Relaxed structures: Fm-3m Rb2Se(111) on Pa-3 SrN2O6(111)

4 cells of Rb2Se(111) on 1 of SrN2O6(111), with [01-1] along [10-1]; the film is strained by −3.9% and −3.9% in the plane and +3.9% along its normal. The learned potential PET-MAD placed the film on the substrate, for up to three pairs of terminations. DFT then relaxed up to 6 Å on each side of the interface, with the rest of the substrate held and the rest of the film rigid, and the same atoms of each slab alone.

The interface (40 N, 120 O, 32 Rb, 16 Se and 20 Sr atoms), relaxed in r2SCAN+rVV10:
228
Lattice="10.8668 0 0 -5.4334 9.411 0 0 0 56" pbc="T T F"
O 3.215 0.15 7.102
O 9.084 2.728 7.101
O -0.435 4.435 7.065
O 3.958 6.554 7.115
O 1.803 6.835 7.066
O -1.39 7.548 7.073
N -1.194 3.676 7.665
N 2.841 6.573 7.672
N -1.676 8.588 7.666
N 10.862 0.001 8.903
O 0.133 1.245 8.896
O 5.485 1.887 8.886
N 5.423 3.137 8.879
O 4.313 3.709 8.865
O -1.384 3.849 8.914
O 6.475 3.813 8.903
O 2.78 6.302 8.918
O -4.432 8.673 8.922
O -1.418 8.677 8.912
O 4.282 8.912 8.915
Sr 0.001 6.27 8.988
Sr 2.748 1.503 9.232
Sr 8.182 1.635 9.241
Sr 5.358 6.277 9.242
O 1.436 3.828 9.442
O -2.846 6.251 9.443
O 1.385 8.742 9.44
N 1.74 4.094 10.623
N -2.757 5.862 10.625
N 1.01 8.867 10.624
O 1.282 5.104 11.188
O -1.647 5.758 11.179
O 0.363 7.965 11.189
O 6.731 0.505 11.257
O 2.517 3.327 11.257
O 7.064 5.58 11.268
O 1.636 0.548 11.519
O 3.798 0.615 11.489
O 9.589 1.15 11.519
O 8.439 2.986 11.493
O 4.064 5.812 11.496
O 5.077 7.727 11.524
N 2.731 0.372 12.098
N 9.182 2.183 12.095
N 4.389 6.857 12.097
O -1.352 2.412 13.276
O 4.021 7.034 13.276
O -2.668 9.376 13.276
O 4.319 2.55 13.47
O 6.499 2.466 13.47
N 5.433 3.137 13.469
O 5.482 4.396 13.47
Sr 0 0 13.617
Sr 5.433 0 13.617
Sr -2.717 4.705 13.617
Sr 2.717 4.705 13.617
O -0.048 5.015 13.764
N 0 6.274 13.765
O -1.066 6.945 13.764
O 1.114 6.861 13.764
O 8.102 0.035 13.958
O 1.413 2.377 13.958
O 6.786 6.999 13.958
N 1.026 2.545 15.145
N -3.743 7.25 15.145
N 2.717 9.027 15.145
O 0.299 1.678 15.698
O -4.129 8.313 15.698
O 3.831 8.831 15.698
O 1.364 3.58 15.777
O -3.015 6.439 15.777
O 1.651 8.803 15.777
O -1.651 3.745 15.893
O 3.015 6.109 15.893
O -1.364 8.968 15.893
O 5.135 1.459 15.972
O 7.036 3.717 15.972
O 4.129 4.235 15.972
N 4.407 0.592 16.525
N 8.15 3.521 16.525
N 3.743 5.298 16.525
O 4.021 0.76 17.712
O 8.198 3.102 17.712
O 4.081 5.549 17.712
O 1.066 5.603 17.907
O -1.114 5.687 17.907
N 0 6.274 17.906
O 0.048 7.532 17.907
Sr 0 3.137 18.053
Sr 5.433 3.137 18.053
Sr -2.717 7.843 18.053
Sr 2.717 7.843 18.053
N 0 0 18.201
O 1.114 0.587 18.2
O 9.801 0.671 18.2
O 5.385 8.152 18.2
O 6.786 0.725 18.394
O 2.668 3.172 18.394
O 6.846 5.514 18.394
N 7.124 0.976 19.581
N 2.717 2.753 19.581
N 6.46 5.682 19.581
O 6.737 2.039 20.135
O 3.831 2.557 20.135
O 5.732 4.815 20.135
O 7.851 0.165 20.214
O 1.651 2.529 20.214
O 6.798 6.717 20.214
O -1.364 2.694 20.329
O 3.783 6.882 20.329
O -2.418 9.245 20.329
O -0.299 4.596 20.408
O 1.603 6.854 20.408
O -1.304 7.372 20.408
N -1.026 3.729 20.962
N 2.717 6.658 20.962
N -1.691 8.435 20.962
O -1.413 3.897 22.149
O 2.765 6.239 22.149
O -1.352 8.686 22.149
N 0 0 22.342
O 0.048 1.259 22.343
O -4.368 8.74 22.343
O 4.319 8.823 22.343
Sr 2.717 1.569 22.49
Sr 8.15 1.569 22.49
Sr 0 6.274 22.49
Sr 5.433 6.274 22.49
O 5.385 1.878 22.636
N 5.433 3.137 22.637
O 6.548 3.724 22.636
O 4.368 3.808 22.636
O 1.352 3.862 22.831
O -2.765 6.309 22.831
O 1.413 8.651 22.831
N 1.686 4.082 24.011
N -2.735 5.907 24.011
N 1.05 8.826 24.011
O 6.813 0.466 24.618
O 2.431 3.273 24.621
O 1.278 5.118 24.595
O -1.633 5.743 24.596
O 7.059 5.663 24.617
O 0.36 7.952 24.597
O 3.803 0.681 24.834
O 8.379 2.946 24.837
O 4.122 5.778 24.84
O 1.64 0.519 24.924
O 9.592 1.15 24.922
O 5.066 7.73 24.916
N 2.754 0.401 25.474
N 9.139 2.171 25.478
N 4.409 6.828 25.474
O 2.826 0.004 26.66
O 9.444 2.435 26.663
O 4.027 6.953 26.66
Sr 5.512 0.003 26.816
Sr 2.684 4.628 26.819
Sr 8.109 4.766 26.815
Sr 5.433 9.403 27.035
O 1.388 2.395 27.187
O 4.371 2.463 27.212
O 6.554 2.542 27.21
N 5.439 3.134 27.216
O 5.386 4.395 27.212
O -4.037 7.004 27.184
O 2.659 9.406 27.181
O -0.124 5.021 27.265
N 0.004 6.27 27.265
O 1.15 6.784 27.265
O -1.016 7.003 27.264
N 1.277 2.513 28.446
N -3.886 7.04 28.444
N 2.617 9.247 28.441
O 1.836 3.483 29.007
O -3.324 6.072 29.004
O 1.497 9.246 29.004
O 0.62 1.666 29.069
O -4.292 8.031 29.068
O 3.671 9.097 29.073
Rb 5.439 9.388 31.541
Rb 2.66 4.589 31.686
Rb -2.742 4.763 31.687
Rb 0.116 9.356 31.691
Se 2.769 1.488 33.042
Se 8.177 1.591 33.047
Se 0.01 6.236 33.038
Se 5.385 6.223 33.04
Rb 0.036 3.082 34.279
Rb 5.441 3.1 34.298
Rb -2.737 7.791 34.274
Rb 2.729 7.833 34.277
Rb 2.724 1.527 36.546
Rb 8.157 1.527 36.546
Rb 0.007 6.233 36.546
Rb 5.441 6.233 36.546
Se 0.007 3.096 37.804
Se 5.441 3.096 37.804
Se -2.709 7.801 37.804
Se 2.724 7.801 37.804
Rb 2.723 4.664 39.063
Rb 8.157 4.664 39.063
Rb 0.007 9.37 39.063
Rb 5.44 9.37 39.063
Rb 0.007 3.096 41.34
Rb 5.441 3.096 41.34
Rb -2.71 7.801 41.34
Rb 2.724 7.801 41.34
Se 2.724 4.665 42.598
Se 8.157 4.665 42.598
Se 0.007 9.37 42.598
Se 5.441 9.37 42.598
Rb 2.723 1.527 43.857
Rb 8.157 1.527 43.857
Rb 0.007 6.233 43.857
Rb 5.44 6.233 43.857
Rb 2.721 4.668 46.105
Rb 8.154 4.668 46.105
Rb 0.004 9.374 46.105
Rb 5.437 9.374 46.105
Se 2.714 1.536 47.416
Se 8.148 1.536 47.416
Se -0.002 6.241 47.416
Se 5.431 6.241 47.416
Rb 0 3.102 48.743
Rb 5.434 3.102 48.743
Rb -2.716 7.808 48.743
Rb 2.717 7.808 48.743

The strained slab of Fm-3m Rb2Se(111) alone (32 Rb and 16 Se atoms), relaxed in r2SCAN+rVV10:
48
Lattice="10.8668 0 0 -5.4334 9.411 0 0 0 30.24" pbc="T T F"
Rb 2.717 4.664 6.643
Rb 8.151 4.664 6.643
Rb 0.001 9.369 6.643
Rb 5.434 9.369 6.643
Se 2.718 1.526 7.917
Se 8.151 1.526 7.917
Se 0.001 6.232 7.917
Se 5.434 6.232 7.917
Rb 0.001 3.094 9.222
Rb 5.434 3.094 9.222
Rb -2.716 7.8 9.222
Rb 2.718 7.8 9.222
Rb 2.721 1.524 11.466
Rb 8.155 1.524 11.466
Rb 0.005 6.23 11.466
Rb 5.438 6.23 11.466
Se 0.005 3.093 12.724
Se 5.438 3.093 12.724
Se -2.712 7.799 12.724
Se 2.721 7.799 12.724
Rb 2.721 4.662 13.982
Rb 8.154 4.662 13.982
Rb 0.004 9.367 13.982
Rb 5.438 9.367 13.982
Rb 0.005 3.093 16.26
Rb 5.438 3.093 16.26
Rb -2.712 7.798 16.26
Rb 2.721 7.798 16.26
Se 2.721 4.662 17.518
Se 8.155 4.662 17.518
Se 0.005 9.367 17.518
Se 5.438 9.367 17.518
Rb 2.721 1.525 18.776
Rb 8.154 1.525 18.776
Rb 0.004 6.23 18.776
Rb 5.438 6.23 18.776
Rb 2.718 4.665 21.024
Rb 8.152 4.665 21.024
Rb 0.001 9.371 21.024
Rb 5.435 9.371 21.024
Se 2.712 1.533 22.335
Se 8.145 1.533 22.335
Se -0.005 6.238 22.335
Se 5.428 6.238 22.335
Rb -0.002 3.099 23.662
Rb 5.431 3.099 23.662
Rb -2.719 7.805 23.662
Rb 2.715 7.805 23.662
